Relaxed surfaces of NbCuF6 (P312)

Miller indices refer to the conventional cell with roughly a = 5.0 Å, c = 4.8 Å. A slab's termination, or an adsorbate's site, needn't be the most stable one. Unless it was free, the lattice is the bulk crystal's, which may come from another functional.

A (2-1-12) slab (6 Cu, 36 F and 6 Nb atoms), relaxed in r2SCAN with the first 22 atoms held:
48
Lattice="6.9864 0 0 0 8.7255 0 0 0 26.2558" pbc="T T F"
F 4.804 0.038 10.776
F 4.648 2.996 10.925
F 4.695 5.692 10.88
F 6.951 7.359 11.84
F 6.904 1.329 11.885
F 6.795 4.4 11.99
Nb 4.892 4.363 12.255
Cu 1.398 5.817 12.255
F 2.988 4.4 12.521
F 2.879 1.329 12.626
F 2.832 7.359 12.671
F 5.135 2.996 13.585
F 5.088 5.692 13.63
F 4.979 0.038 13.735
Nb 3.075 0 14.001
Cu 6.568 1.454 14.001
F 1.171 0.038 14.266
F 1.016 2.996 14.416
F 1.062 5.692 14.371
F 3.319 7.359 15.33
F 3.272 1.329 15.375
F 3.163 4.4 15.48
F 1.768 3.403 7.004
F 1.562 6.07 7.53
F 3.729 4.763 8.31
Nb 1.78 4.499 8.501
F 6.888 4.364 8.77
Cu 5.224 5.858 8.796
F 6.509 1.297 9.159
F 6.428 7.318 9.187
F 2.176 2.911 9.581
F 1.639 0.023 10.216
F 1.883 5.501 10.161
Nb 6.72 0.024 10.502
Cu 3.224 1.432 10.517
Cu 4.743 5.794 15.739
Nb 1.246 4.387 15.754
F 6.328 4.386 16.04
F 6.084 1.138 16.095
F 5.79 7.274 16.675
F 1.539 2.955 17.069
F 1.458 5.659 17.097
F 1.079 0.001 17.486
Cu 2.743 1.496 17.46
Nb 6.187 0.136 17.755
F 4.237 0.4 17.945
F 6.405 1.707 18.726
F 6.199 7.766 19.252

A (11-20) slab (5 Cu, 30 F and 5 Nb atoms), relaxed in r2SCAN:
40
Lattice="4.8406 0 0 0 8.7255 0 0 0 27.969" pbc="T T F"
F 0.806 4.085 7.273
F 3.483 5.635 7.968
F 3.45 2.883 8.301
Nb 4.61 4.401 8.78
Cu 2.268 1.661 9.267
F 0.91 5.723 9.531
F 0.83 3.092 9.753
F 1.114 0.188 9.884
F 3.493 4.484 10.396
F 3.72 7.416 10.632
F 3.712 1.364 10.81
Cu 2.34 5.82 11.339
Nb 0.001 8.707 11.486
F 1.172 7.298 12.103
F 1.188 1.264 12.31
F 1.113 4.401 12.422
F 3.761 8.674 13.059
F 3.721 5.693 13.159
F 3.722 2.994 13.255
Cu 2.42 1.446 13.984
Nb 0 4.382 13.984
F 1.119 2.994 14.714
F 1.12 5.693 14.81
F 1.079 8.674 14.91
F 3.728 4.401 15.547
F 3.653 1.264 15.659
F 3.669 7.298 15.866
Nb 4.839 8.707 16.483
Cu 2.5 5.82 16.63
F 1.128 1.364 17.159
F 1.12 7.416 17.337
F 1.348 4.484 17.573
F 3.727 0.188 18.085
F 4.01 3.092 18.216
F 3.93 5.723 18.437
Cu 2.573 1.661 18.702
Nb 0.231 4.401 19.189
F 1.391 2.883 19.668
F 1.358 5.635 20.001
F 4.035 4.085 20.696

A (20-21) slab (6 Cu, 36 F and 6 Nb atoms), relaxed in r2SCAN with the first 19 atoms held:
48
Lattice="5.0377 0 0 2.5188 10.6188 0 0 0 28.1087" pbc="T T F"
F 6 8.047 11.586
F 1.708 5.46 11.837
F 0.746 2.418 12.294
F 4.076 10.404 12.648
F 3.33 7.516 12.764
Nb 5.038 0.828 13.077
F 4.292 4.775 13.356
Cu 5.038 8.643 13.409
F 3.481 1.841 13.575
F 6.746 9.873 13.826
F 5.784 6.831 14.283
F 1.557 4.198 14.637
F 0.811 1.31 14.752
Nb 5.038 5.242 15.066
F 4.292 9.188 15.345
Cu 2.519 2.437 15.397
F 3.481 6.254 15.563
F 4.227 3.667 15.815
F 3.265 0.626 16.272
F 1.812 1.913 7.414
F 3.62 3.806 8.1
F 4.149 1.177 8.669
Nb 2.68 2.458 8.962
F 1.768 6.591 9.414
F 1.239 3.561 9.539
Cu 2.627 10.365 9.534
F 1.841 0.97 9.9
F 3.221 8.656 10.244
F 3.579 2.977 10.626
F 4.106 6.024 10.686
Nb 2.508 7.015 11.062
Cu 5.088 4.213 11.315
F 4.249 0.323 11.423
F 5.811 5.781 16.747
F 6.597 8.586 16.724
Nb 5.018 9.661 17.041
F 1.621 3.084 17.324
Cu 2.521 6.903 17.344
F 0.944 0.052 17.517
F 4.197 8.132 17.885
F 2.953 5.248 18.43
F 3.736 2.643 18.707
F 5.852 10.221 18.731
Cu 4.783 0.919 19.012
Nb 2.116 3.647 19.115
F 5.603 4.625 19.415
F 1.267 1.981 19.706
F 2.779 3.875 20.835

A (11-22) slab (6 Cu, 36 F and 6 Nb atoms), relaxed in r2SCAN:
48
Lattice="6.9864 0 0 0 8.7255 0 0 0 27.2895" pbc="T T F"
F 6.95 8.657 7.309
F 5.397 1.404 9
F 5.165 7.511 8.999
Nb 6.656 0.051 9.137
F 5.21 4.382 9.096
F 1.239 7.555 9.272
Cu 3.193 7.422 9.391
F 0.959 1.451 9.492
F 3.424 3.047 10.684
F 3.535 5.721 10.7
Nb 4.847 4.331 10.921
F 3.453 0.092 10.996
F 6.501 8.519 11.049
Cu 1.35 2.739 11.053
F 6.228 3.006 11.184
F 6.153 5.687 11.285
F 1.539 4.224 12.507
F 1.76 7.372 12.516
F 1.742 1.313 12.637
F 4.503 4.232 12.827
Cu 6.592 7.298 12.755
Nb 3.098 8.701 12.881
F 4.474 7.372 13.044
F 4.416 1.346 13.175
F 6.905 5.709 14.115
F 6.847 3.009 14.245
Nb 1.236 4.338 14.408
Cu 4.729 2.935 14.535
F 6.817 8.595 14.462
F 2.592 5.676 14.652
F 2.574 3.009 14.773
F 2.796 8.586 14.782
F 5.167 1.324 16.004
F 5.093 7.369 16.105
F 4.82 4.157 16.24
Cu 2.985 7.102 16.237
F 0.881 4.454 16.293
Nb 6.473 8.694 16.368
F 0.799 1.358 16.589
F 0.911 7.41 16.605
F 3.376 5.813 17.797
Cu 1.142 3.059 17.898
F 3.095 3.192 18.017
F 6.11 0.02 18.193
Nb 4.665 4.413 18.153
F 6.156 3.148 18.29
F 5.924 5.767 18.289
F 4.371 4.294 19.981

A (10-11) slab (4 Cu, 24 F and 4 Nb atoms), relaxed in r2SCAN with the first 13 atoms held:
32
Lattice="5.0377 0 0 2.5188 6.5165 0 0 0 28.015" pbc="T T F"
F 4.076 3.408 11.674
Cu 5.038 1.499 11.861
F 3.265 6.023 12.141
Nb 2.519 4.271 12.401
F 1.708 2.543 12.634
F 6 5.083 13.184
F 4.292 1.427 13.871
F 3.33 4.218 14.144
F 1.557 0.487 14.915
Cu 5.038 5.095 15.102
F 5.784 3.103 15.381
Nb 5.038 1.35 15.642
F 6.746 6.139 15.874
F 1.886 0.673 7.213
F 6.634 6.148 8.313
F 3.155 2.528 8.59
Cu 2.498 4.392 8.67
Nb 2.561 0.674 8.95
F 4.276 5.489 9.3
F 1.041 1.458 9.787
F 3.504 0.745 10.63
F 1.731 4.335 10.641
F 3.463 2.161 16.357
F 4.283 5.036 17.083
F 0.778 1.333 17.399
Cu 2.42 2.262 18.282
F 6.389 4.041 18.273
F 3.066 0.26 18.65
Nb 4.84 5.022 18.958
F 3.98 3.284 19.114
F 3.251 5.809 19.515
F 5.572 4.9 20.653

A (3-1-21) slab (7 Cu, 42 F and 7 Nb atoms), relaxed in r2SCAN with the first 23 atoms held:
56
Lattice="6.9864 0 0 -2.0949 9.7559 0 0 0 26.802" pbc="T T F"
F 1.196 4.407 11.186
F 0.172 1.913 11.383
Cu 5.031 2.082 11.607
F 2.904 2.362 11.608
Nb 4.892 5.854 11.867
F -0.06 9.322 12.073
F 4.673 0.096 12.338
F 1.6 7.267 12.615
F 4.55 7.529 12.746
F 3.526 5.035 12.944
Cu 1.398 5.204 13.168
F -0.729 5.484 13.168
Nb 1.259 8.976 13.428
F 5.389 2.688 13.634
F 1.04 3.218 13.898
F 0.063 0.633 14.176
F 3.013 0.895 14.307
F -0.107 8.157 14.505
Cu 4.752 8.326 14.729
F 2.625 8.606 14.729
Nb -0.279 2.342 14.989
F 1.756 5.81 15.194
F 4.394 6.34 15.459
F 4.209 9.664 7.346
F 1.59 9.574 7.38
F 3.034 7.286 7.979
Cu 2.924 5.517 8.627
Nb 2.93 9.182 8.605
F 0.239 3.093 8.988
F 2.812 3.709 9.161
F 1.924 1.032 9.494
F 4.914 1.074 9.532
F 1.538 8.458 9.77
F 4.444 8.739 9.774
Cu -0.517 8.748 10.068
Nb 1.508 2.726 10.307
F 3.515 6.222 10.585
F -0.81 6.706 10.709
F 5.2 4.143 11.021
F -0.695 4.093 15.752
F 3.381 3.794 15.891
F 5.349 1.579 16.1
Cu 3.22 1.851 16.316
F 1.052 2.152 16.329
Nb 3.042 5.584 16.658
F -1.794 9.064 16.665
Cu -0.436 5.67 16.763
F 2.753 0.159 17.232
F 2.734 7.278 17.325
F -0.082 7.315 17.575
F 1.642 4.825 17.669
F 4.455 5.208 17.847
Nb -0.748 9.046 18.324
F 0.686 0.937 18.842
F 4.917 8.072 19.18
F 0.496 8.877 19.681

A (21-31) slab (7 Cu, 42 F and 7 Nb atoms), relaxed in r2SCAN with the first 24 atoms held:
56
Lattice="6.9864 0 0 2.0949 9.7559 0 0 0 27.7667" pbc="T T F"
F 3.389 1.021 11.701
F 0.522 1.764 12.073
Cu 5.588 5.204 12.069
F 3.824 8.722 12.244
Nb 5.727 8.976 12.329
F 7.631 9.197 12.482
F 1.898 6.489 12.572
F 5.924 7.152 12.903
F 7.022 4.143 13.262
F 4.155 4.886 13.634
Cu 2.234 8.326 13.63
F 5.361 2.088 13.805
Nb 7.265 2.342 13.89
F 2.182 2.563 14.042
F 5.531 9.611 14.133
F 0.475 0.518 14.464
F 3.668 7.265 14.823
Cu 3.772 1.692 15.191
F 7.787 8.008 15.194
F 2.007 5.21 15.366
Nb 3.911 5.464 15.451
F 5.815 5.685 15.603
F 7.068 2.977 15.694
F 4.108 3.64 16.025
F 5.687 2.057 7.433
F 5.492 4.602 8.455
F 3.625 2.571 9.134
Nb 5.515 2.872 9.094
F 2.292 5.012 9.096
F 7.433 2.743 9.384
F 5.553 1.045 9.906
F 2.166 7.507 10.011
Cu 8.431 9.171 9.998
Cu 2.029 2.046 10.527
F 6.009 8.44 10.534
F 7.235 5.678 10.708
Nb 2.16 5.698 10.822
F 5.358 3.476 10.929
F 4.048 6.018 10.961
F 2.34 3.951 11.534
F 5.175 0.616 16.373
F 2.326 1.36 16.707
Cu 7.382 4.794 16.73
F 5.61 8.299 16.722
Nb 7.481 8.59 17.022
F 2.395 8.747 17.098
F 3.774 6.154 17.279
F 7.63 6.71 17.518
F 1.585 3.667 18.007
Cu 4.049 7.947 18.096
F 7.106 1.497 18.256
Nb 1.939 1.839 18.576
F 3.772 2.205 18.7
F 7.208 9.012 18.808
F 4.285 9.682 18.984
F 1.667 2.212 20.371
